Relaxed surfaces of CoCrB2O6 (P2/c)

Miller indices refer to the conventional cell with roughly a = 7.8 Å, b = 4.5 Å, c = 7.0 Å, beta = 138.2°. A slab's termination, or an adsorbate's site, needn't be the most stable one. Unless it was free, the lattice is the bulk crystal's, which may come from another functional.

A (100) slab (16 B, 8 Co, 8 Cr and 48 O atoms), relaxed in r2SCAN+U with the first 40 atoms held:
80
Lattice="8.3622 0 0 -3.4564 7.6145 0 0 0 23.7051" pbc="T T F"
O 4.285 0.774 9.803
O 0.565 1.489 9.803
O -1.624 4.581 9.803
O 3.018 5.296 9.803
Co 7.372 0.637 10.57
B 1.702 1.574 10.571
O 6.383 2.35 10.571
Co 4.415 2.542 10.572
O 2.451 2.735 10.571
B -1.232 3.51 10.571
Co 1.462 4.444 10.57
B 4.155 5.381 10.571
O 0.474 6.157 10.571
Co -1.494 6.349 10.572
O 4.904 6.543 10.571
B 1.221 7.317 10.571
O 2.094 0.503 11.339
O -0.094 3.595 11.339
O 4.547 4.311 11.339
O 2.359 7.403 11.339
O -0.37 1.045 12.366
O 4.303 1.809 12.367
O 2.083 4.852 12.366
O -1.606 5.616 12.367
Cr 2.694 0.957 13.185
B 5.404 1.918 13.184
O 1.699 2.657 13.184
Cr -0.26 2.86 13.183
O 6.145 3.068 13.184
B 2.439 3.805 13.184
Cr 5.147 4.764 13.185
B -0.505 5.726 13.184
O 4.152 6.464 13.184
Cr 2.193 6.667 13.183
O 0.235 6.875 13.184
B 4.892 7.613 13.184
O 1.086 0.107 14.002
O 5.76 0.87 14.001
O 3.539 3.914 14.002
O -0.15 4.677 14.001
O 0.646 0.481 7.183
O 5.239 1.117 7.185
O 3.099 4.288 7.183
O -0.67 4.924 7.185
O 2.706 2.036 7.841
O 7.127 2.406 7.848
O 5.159 5.844 7.841
O 1.217 6.213 7.848
B 6.353 1.253 7.924
B 3.436 3.217 7.921
B 0.444 5.061 7.924
B -2.473 7.024 7.921
Cr 3.723 0.348 8.022
Cr 0.722 2.176 8.022
Cr 6.176 4.155 8.022
Cr 3.174 5.983 8.022
O 6.755 0.23 8.791
O 4.532 3.273 8.789
O 0.846 4.038 8.791
O -1.377 7.08 8.789
O -0.419 2.13 15.049
O 2.034 5.937 15.049
O 3.297 1.407 15.051
O 5.75 5.214 15.051
Co 6.338 1.268 15.764
Co 3.419 3.225 15.766
Co 0.428 5.075 15.764
Co -2.49 7.032 15.766
B 3.729 0.368 15.881
B 0.706 2.167 15.878
O 5.396 3.005 15.947
O 1.446 3.367 15.938
B 6.182 4.175 15.881
B 3.159 5.975 15.878
O -0.513 6.813 15.947
O 3.899 7.174 15.938
O 4.888 0.458 16.57
O 1.103 1.075 16.567
O -1.022 4.265 16.57
O 3.556 4.883 16.567

A (11-2) slab (32 B, 16 Co, 16 Cr and 96 O atoms), relaxed in r2SCAN+U:
160
Lattice="7.0151 0 0 0.0284 18.1166 0 0 0 23.7962" pbc="T T F"
O 3.763 8.299 7.143
O 3.777 17.357 7.143
O 0.271 0.759 7.17
O 0.211 5.25 7.238
O 0.286 9.818 7.17
O 0.225 14.309 7.238
O 3.761 3.759 7.263
O 3.775 12.817 7.263
O 1.214 3.169 7.844
O 4.716 5.869 7.85
O 1.228 12.227 7.844
O 4.73 14.928 7.85
B 1.13 0.031 7.9
O 4.648 1.342 7.862
B 1.152 4.564 7.923
O 1.14 7.688 7.857
B 4.649 8.998 7.865
B 1.144 9.09 7.9
O 4.662 10.401 7.862
B 1.166 13.623 7.923
O 1.154 16.746 7.857
B 4.663 18.057 7.865
Cr 6.453 2.222 8.02
B 4.665 4.476 7.97
Cr 2.945 6.844 8.019
Cr 6.467 11.28 8.02
B 4.679 13.535 7.97
Cr 2.959 15.902 8.019
Co 2.949 2.289 8.058
Co 6.45 6.723 8.053
Co 2.963 11.348 8.058
Co 6.464 15.781 8.053
O 5.573 8.348 8.701
O 5.588 17.407 8.701
O 2.055 0.669 8.751
O 5.551 3.832 8.828
O 2.046 5.22 8.757
O 2.07 9.728 8.751
O 5.565 12.89 8.828
O 2.061 14.278 8.757
O 6.71 1.572 9.795
O 3.2 2.94 9.83
O 3.193 7.473 9.82
O 6.725 10.63 9.795
O 3.215 11.999 9.83
O 3.207 16.532 9.82
O 6.704 6.089 9.859
O 6.718 15.148 9.859
O 0.623 8.165 10.541
O 0.638 17.223 10.541
Co 2.325 0 10.564
O 4.056 0.87 10.591
B 4.081 2.242 10.62
B 0.58 2.255 10.598
O 0.556 3.626 10.609
Cr 2.33 4.534 10.581
Co 5.842 4.505 10.594
O 4.121 5.411 10.557
B 0.599 6.794 10.619
B 4.107 6.781 10.593
Cr 5.845 9.036 10.554
Co 2.339 9.058 10.564
O 4.07 9.928 10.591
B 0.594 11.313 10.598
B 4.095 11.301 10.62
O 0.57 12.684 10.609
Cr 2.345 13.592 10.581
Co 5.856 13.564 10.594
O 4.135 14.469 10.557
B 4.121 15.839 10.593
B 0.613 15.853 10.619
Cr 5.859 18.095 10.554
O 1.475 1.562 11.369
O 4.985 2.924 11.401
O 1.475 6.117 11.424
O 4.979 7.469 11.38
O 1.489 10.62 11.369
O 4.999 11.982 11.401
O 1.489 15.175 11.424
O 4.993 16.528 11.38
O 6.117 0.68 12.426
O 2.623 3.829 12.414
O 6.131 5.181 12.374
O 2.621 8.377 12.392
O 6.131 9.738 12.426
O 2.637 12.887 12.414
O 6.145 14.24 12.374
O 2.635 17.435 12.392
B 3.51 -0.001 13.174
O 3.536 1.372 13.205
Co 5.266 2.242 13.231
Cr 1.761 2.263 13.244
B 3.496 4.518 13.202
B 7.005 4.503 13.178
O 3.483 5.888 13.24
Co 1.762 6.793 13.204
Cr 5.274 6.766 13.214
O 0.032 7.673 13.188
B 7.025 9.044 13.197
B 3.524 9.058 13.174
O 3.55 10.43 13.205
Cr 1.775 11.321 13.244
Co 5.281 11.301 13.231
B 3.51 13.576 13.202
B 7.019 13.561 13.178
O 3.497 14.946 13.24
Cr 5.288 15.824 13.214
Co 1.776 15.852 13.204
O 0.047 16.731 13.188
B 7.039 18.102 13.197
O 6.982 3.133 13.256
O 6.996 12.192 13.256
O 0.901 5.208 13.94
O 0.916 14.266 13.94
O 0.88 0.668 13.999
O 4.409 3.826 13.975
O 4.403 8.359 13.965
O 0.894 9.727 13.999
O 4.423 12.884 13.975
O 4.418 17.417 13.965
O 5.533 1.573 15.042
O 5.557 6.078 15.034
O 2.053 7.467 14.97
O 5.547 10.632 15.042
O 5.571 15.136 15.034
O 2.067 16.525 14.97
O 2.031 2.949 15.095
O 2.045 12.008 15.095
Co 1.153 4.574 15.742
Co 4.656 9.011 15.735
Co 1.167 13.633 15.742
Co 4.67 18.069 15.735
Cr 1.137 0.017 15.777
Cr 4.658 4.458 15.777
B 2.94 6.823 15.828
Cr 1.151 9.076 15.777
Cr 4.673 13.516 15.777
B 2.955 15.881 15.828
O 2.942 0.898 15.936
B 6.459 2.21 15.894
B 2.957 2.3 15.931
O 6.464 3.611 15.939
O 2.887 5.43 15.949
B 6.451 6.734 15.87
O 6.39 8.13 15.949
O 2.957 9.956 15.936
B 6.474 11.268 15.894
B 2.971 11.358 15.931
O 6.478 12.67 15.939
O 2.901 14.488 15.949
B 6.465 15.793 15.87
O 6.404 17.188 15.949
O 3.846 7.54 16.531
O 3.86 16.598 16.531
O 0.302 1.481 16.623
O 0.375 6.048 16.556
O 0.316 10.539 16.623
O 0.389 15.106 16.556
O 3.843 3 16.651
O 3.858 12.058 16.651

A (10-2) slab (32 B, 16 Co, 16 Cr and 96 O atoms), relaxed in r2SCAN+U with the first 72 atoms held:
160
Lattice="9.058 0 0 4.529 11.4484 0 0 0 26.4859" pbc="T T F"
Cr 2.266 0.711 10.867
Cr 6.795 0.711 10.867
B 2.246 3.573 10.866
O 3.626 3.573 10.866
B 6.775 3.573 10.866
O 8.155 3.573 10.866
Cr 6.795 6.434 10.865
Cr 11.324 6.434 10.865
O 5.431 9.297 10.866
B 6.813 9.297 10.866
O 9.96 9.297 10.866
B 11.342 9.297 10.866
O 1.558 2.5 11.384
O 6.087 2.5 11.384
O 7.501 8.224 11.383
O 12.03 8.224 11.383
O 3.851 1.094 12.014
O 8.38 1.094 12.014
O 5.207 6.817 12.013
O 9.736 6.817 12.013
Co 4.53 2.856 12.472
Co 9.059 2.856 12.472
O 3.151 5.718 12.471
B 4.519 5.718 12.471
O 7.68 5.718 12.471
B 9.048 5.718 12.471
Co 4.53 8.579 12.469
Co 9.059 8.579 12.469
B 4.538 11.442 12.471
O 5.905 11.442 12.471
B 9.067 11.442 12.471
O 10.434 11.442 12.471
O 5.207 4.618 12.928
O 9.736 4.618 12.928
O 8.38 10.342 12.927
O 12.909 10.342 12.927
O 2.972 3.211 13.558
O 7.501 3.211 13.558
O 6.087 8.935 13.558
O 10.616 8.935 13.558
O 0.902 2.138 14.075
B 2.284 2.138 14.075
O 5.431 2.138 14.075
B 6.813 2.138 14.075
Cr 2.266 5.001 14.076
Cr 6.795 5.001 14.076
O 3.626 7.863 14.075
B 6.775 7.863 14.075
O 8.155 7.863 14.075
B 11.304 7.863 14.075
Cr 6.795 10.724 14.074
Cr 11.324 10.724 14.074
O 2.972 1.066 14.592
O 7.501 1.066 14.592
O 6.087 6.79 14.592
O 10.616 6.79 14.592
O 3.851 5.384 15.223
O 8.38 5.384 15.223
O 5.207 11.107 15.222
O 9.736 11.107 15.222
Co 4.53 1.421 15.678
Co 9.059 1.421 15.678
B 4.538 4.283 15.679
O 5.905 4.283 15.679
B 9.067 4.283 15.679
O 10.434 4.283 15.679
Co 4.53 7.146 15.681
Co 9.059 7.146 15.681
B 4.519 10.007 15.679
O 7.68 10.007 15.679
B 9.048 10.007 15.679
O 12.209 10.007 15.679
O 1.858 0.564 7.079
O 6.387 0.564 7.079
O 2.667 6.29 7.077
O 7.196 6.29 7.077
B 2.168 5.128 7.621
B 6.697 5.128 7.621
B 6.889 10.853 7.623
B 11.418 10.853 7.623
O 5.352 5.015 7.733
O 9.881 5.015 7.733
O 8.234 10.74 7.735
O 12.763 10.74 7.735
Cr 2.243 2.216 7.803
Cr 6.772 2.216 7.803
Cr 6.815 7.941 7.804
Cr 11.344 7.941 7.804
O 2.973 4.032 8.012
O 7.502 4.032 8.012
O 6.084 9.757 8.017
O 10.613 9.757 8.017
O 5.141 2.526 8.68
O 9.67 2.526 8.68
O 3.917 8.25 8.679
O 8.446 8.25 8.679
B 4.519 1.417 9.224
B 9.048 1.417 9.224
Co 4.518 4.311 9.212
Co 9.047 4.311 9.212
B 4.538 7.14 9.223
B 9.067 7.14 9.223
Co 4.54 10.037 9.214
Co 9.069 10.037 9.214
O 3.151 1.474 9.286
O 7.68 1.474 9.286
O 5.905 7.197 9.286
O 10.434 7.197 9.286
O 0.685 0.358 9.706
O 5.214 0.358 9.706
O 3.842 6.081 9.704
O 8.371 6.081 9.704
O 6.094 4.641 10.332
O 10.623 4.641 10.332
O 7.494 10.365 10.332
O 12.023 10.365 10.332
O 3.845 3.194 16.165
O 8.374 3.194 16.165
O 5.21 8.918 16.164
O 9.739 8.918 16.164
O 1.538 1.75 16.789
O 6.067 1.75 16.789
O 2.988 7.474 16.791
O 7.517 7.474 16.791
O 3.633 0.688 17.213
O 8.162 0.688 17.213
O 5.423 6.409 17.214
O 9.952 6.409 17.214
B 2.258 0.707 17.284
B 6.787 0.707 17.284
B 6.799 6.432 17.288
B 11.328 6.432 17.288
Cr 2.219 3.535 17.36
Cr 6.748 3.535 17.36
Cr 6.842 9.259 17.362
Cr 11.371 9.259 17.362
O 2.857 5.343 17.887
O 7.386 5.343 17.887
O 6.2 11.067 17.884
O 10.729 11.067 17.884
O 5.172 3.881 18.594
O 9.701 3.881 18.594
O 3.886 9.605 18.596
O 8.415 9.605 18.596
Co 4.511 5.692 18.691
Co 9.04 5.692 18.691
Co 4.546 11.416 18.691
Co 9.075 11.416 18.691
O 3.055 2.823 18.877
O 7.584 2.823 18.877
O 6.002 8.541 18.875
O 10.531 8.541 18.875
B 4.384 2.754 18.958
B 8.913 2.754 18.958
B 4.672 8.475 18.958
B 9.201 8.475 18.958
O 4.96 1.557 19.381
O 9.489 1.557 19.381
O 4.091 7.28 19.381
O 8.62 7.28 19.381

A (101) slab (32 B, 16 Co, 16 Cr and 96 O atoms), relaxed in r2SCAN+U:
160
Lattice="9.058 0 0 -4.529 13.9001 0 0 0 24.8516" pbc="T T F"
O 5.697 4.647 7.146
O 0.857 4.182 7.433
O -3.178 11.01 7.407
O -0.862 11.651 7.411
O 3.33 4.835 7.537
Cr 6.657 6.457 7.488
O 1.495 10.845 7.515
B 4.554 5.256 7.641
B -2.262 11.919 7.596
O -1.148 5.181 7.766
B 0.265 5.311 7.85
B 2.155 11.996 7.782
O 3.502 12.04 7.782
Co -0.416 13.385 7.771
O -2.279 13.287 7.924
O 1.424 13.221 8.096
O 4.99 6.508 8.193
O 0.77 6.45 8.315
Cr 6.884 3.731 8.531
O -1.582 7.89 8.529
Co 4.447 10.653 8.538
Cr 2.259 3.712 8.557
Co 0.061 10.463 8.56
O 3.848 1.043 8.704
O 8.33 0.95 8.699
O 3.012 7.867 8.815
O 5.948 2.078 8.946
B -2.3 8.98 9.014
O 5.384 8.989 9.041
B -0.015 2.003 9.1
O 1.366 2.013 9.056
B 4.602 2.116 9.109
O 0.924 8.929 9.125
B 2.325 8.95 9.144
O -1.59 10.059 9.48
O -0.652 3.161 9.576
O 3.918 3.19 9.576
O 2.954 10.117 9.584
Cr 6.813 0.405 9.689
Co 0.021 7.352 9.748
Cr 2.266 0.437 9.776
Co 4.488 7.419 9.792
O 6.096 4.654 10.02
O 5.23 11.643 10.005
O 1.577 4.593 10.127
O 0.674 11.56 10.079
O -0.884 5.735 10.424
O 3.625 5.749 10.417
B 2.25 5.763 10.438
O -1.361 12.691 10.404
O 3.152 12.71 10.445
B 4.515 12.732 10.432
B 6.805 5.77 10.454
B 0.004 12.681 10.495
O 1.553 6.865 10.847
O 6.118 6.897 10.78
O -3.843 13.836 10.865
O 0.682 13.811 10.867
Co 0.009 4.113 11.111
Co 4.535 4.132 11.103
Cr -2.266 11.059 11.088
Cr 2.275 11.072 11.137
O -0.673 8.336 11.318
O 7.496 1.338 11.364
O 2.961 1.361 11.375
O 3.852 8.329 11.376
O 5.436 2.483 11.721
B 6.819 2.471 11.736
O 5.9 9.452 11.743
O 0.904 2.492 11.78
B 2.284 2.494 11.77
B 0.005 9.439 11.765
O 1.373 9.447 11.787
B 4.536 9.44 11.784
O 7.496 3.611 12.099
O 2.984 3.613 12.151
O -0.683 10.559 12.182
O 3.854 10.554 12.225
Co 0 0.872 12.422
Co 4.536 0.863 12.42
Cr -2.248 7.827 12.405
Cr 2.251 7.809 12.437
O 5.206 5.082 12.622
O 0.683 5.075 12.662
O -2.981 12.021 12.691
O 1.567 12.021 12.746
O -1.373 6.188 13.053
B -0.004 6.196 13.076
O 3.157 6.184 13.098
B 4.524 6.196 13.062
B -2.28 13.138 13.075
O -0.901 13.139 13.065
O 3.626 13.149 13.128
B 2.243 13.161 13.111
O 1.573 0.373 13.468
O 6.097 0.396 13.481
O 0.674 7.298 13.524
O 5.207 7.306 13.469
Cr 6.79 4.562 13.708
Co -0.006 11.521 13.732
Co 4.525 11.504 13.743
Cr 2.27 4.576 13.756
O 3.847 1.8 13.975
O 8.379 1.825 13.977
O -1.551 8.77 13.997
O 2.941 8.739 14.066
B -0.002 2.956 14.35
O 1.362 2.946 14.44
B 4.545 2.903 14.411
O 5.907 2.925 14.397
B -2.247 9.874 14.403
O 0.886 9.901 14.417
B 2.254 9.867 14.393
O 5.436 9.888 14.423
O -1.573 11.043 14.717
O 3.83 3.991 14.839
O -0.675 4.075 14.77
O 2.963 10.98 14.833
Cr 2.269 1.298 15.065
Co 4.571 8.214 15.054
Co -0.019 8.282 15.093
Cr 6.778 1.331 15.155
O 6.109 5.516 15.26
O -3.917 12.445 15.27
O 0.654 12.476 15.267
O 1.592 5.572 15.363
O -0.92 6.705 15.712
B 6.737 6.683 15.698
B 4.458 13.522 15.732
B 0.015 13.632 15.743
B 2.304 6.65 15.828
O 3.678 6.64 15.794
O -1.368 13.621 15.783
O 3.112 13.56 15.893
O 6.047 7.765 16.031
O 0.683 0.695 16.135
O 5.258 0.785 16.144
Co 4.615 4.983 16.307
Co -0.058 5.173 16.286
O 1.587 7.739 16.316
Cr -2.258 11.921 16.288
Cr 2.174 11.911 16.318
O -0.762 9.181 16.528
O 4.069 9.119 16.654
O 7.639 2.413 16.754
O 2.284 2.349 16.92
B -0.256 10.323 16.987
Co 0.421 2.252 17.07
O 5.56 3.593 17.057
B 6.907 3.638 17.064
O 1.159 10.45 17.072
B 2.267 3.717 17.249
B 4.507 10.375 17.202
O -1.493 4.791 17.329
O -3.326 10.793 17.307
O 0.866 3.985 17.433
O 3.182 4.627 17.438
Cr 2.405 9.167 17.359
O -0.844 11.453 17.404
O 3.365 10.988 17.692
